Relaxed crystal structures

KLuGe2O6 (C2/c), relaxed in r2SCAN:
{"group": "C2/c", "cell": {"a": 10.465, "b": 9.728, "c": 5.668, "beta": 104.29}, "sites": [["K", "4e", 0, 0.1836, 0.25], ["Lu", "4e", 0, 0.6063, 0.25], ["Ge", "8f", 0.2163, 0.0876, 0.7858], ["O", "8f", 0.1121, 0.429, 0.1327], ["O", "8f", 0.1518, 0.0151, 0.021], ["O", "8f", 0.1481, 0.2478, 0.7179]]}
